Relaxed surfaces of LaAlO3 (I4/mcm)

Miller indices refer to the conventional cell with roughly a = 5.3 Å, c = 7.6 Å. A slab's termination, or an adsorbate's site, needn't be the most stable one. Unless it was free, the lattice is the bulk crystal's, which may come from another functional.

A (100) slab (8 Al, 8 La and 24 O atoms), relaxed in r2SCAN:
40
Lattice="5.3534 0 0 0 7.6077 0 0 0 26.079" pbc="T T F"
O 4.322 0 8.015
O 1.031 3.804 8.015
La 0 1.902 8.922
La 0 5.706 8.922
O 2.677 1.902 9.012
O 2.677 5.706 9.012
Al 2.882 0 9.119
Al 2.472 3.804 9.119
O 1.201 0 10.05
O 4.152 3.804 10.05
O 3.848 0 10.644
O 1.506 3.804 10.644
Al 0.018 0 11.686
O 0 1.902 11.678
La 2.677 1.902 11.708
Al 5.335 3.804 11.686
O 0 5.706 11.678
La 2.677 5.706 11.708
O 1.528 0 12.816
O 3.826 3.804 12.816
O 4.204 0 13.263
O 1.149 3.804 13.263
Al 2.695 0 14.393
La 0 1.902 14.371
O 2.677 1.902 14.401
Al 2.658 3.804 14.393
La 0 5.706 14.371
O 2.677 5.706 14.401
O 1.171 0 15.435
O 4.182 3.804 15.435
O 3.878 0 16.029
O 1.475 3.804 16.029
Al 0.205 0 16.96
Al 5.148 3.804 16.96
O 0 1.902 17.067
O 0 5.706 17.067
La 2.677 1.902 17.157
La 2.677 5.706 17.157
O 1.645 0 18.064
O 3.708 3.804 18.064

A (211) slab (10 Al, 10 La and 30 O atoms), relaxed in r2SCAN with the first 17 atoms held:
50
Lattice="5.3664 0 0 -2.6442 8.8952 0 0 0 27.0585" pbc="T T F"
Al 2.696 0.817 11.816
O 4.044 2.031 12.387
La 0.039 6.479 12.387
O 2.589 6.6 12.445
O 1.361 1.951 12.559
Al 0.026 3.245 12.958
O -1.309 4.54 13.358
La 0.013 0.012 13.529
O 1.374 4.459 13.529
O 0.186 8.785 13.472
Al 2.722 5.673 14.1
La 2.709 2.44 14.671
O -0.108 2.561 14.728
O -1.296 6.887 14.671
O 1.387 6.807 14.842
Al 0.052 8.101 15.242
O 1.361 0.501 15.642
O 2.862 1.124 7.652
O -0.169 5.99 7.9
La 2.836 5.737 8.02
Al 2.714 2.547 8.576
O 1.435 3.754 8.658
O 2.838 7.91 8.836
O 4.081 3.619 8.883
La 0.045 8.148 8.89
Al 0.067 4.844 9.407
O 1.4 6.028 10.098
La 0.009 1.65 10.209
O 2.532 1.792 10.199
O -1.337 5.932 10.267
Al 2.725 7.294 10.665
O 1.4 8.613 11.026
O 0.17 3.881 11.122
O -1.289 8.514 11.176
La 2.705 4.105 11.358
O 2.852 4.74 15.689
O 4.042 0.432 15.761
La 0.047 4.77 15.902
Al 0.009 1.653 16.531
La 2.731 7.349 16.938
O 1.4 2.888 16.956
O -0.059 7.407 16.959
O 3.967 2.77 17.141
Al 2.743 4.14 17.41
O 1.437 5.388 17.935
O 0.19 0.521 17.988
O -1.34 5.358 18.029
La 2.641 0.682 18.189
Al 0.05 6.355 18.48
O 0.176 7.749 19.468
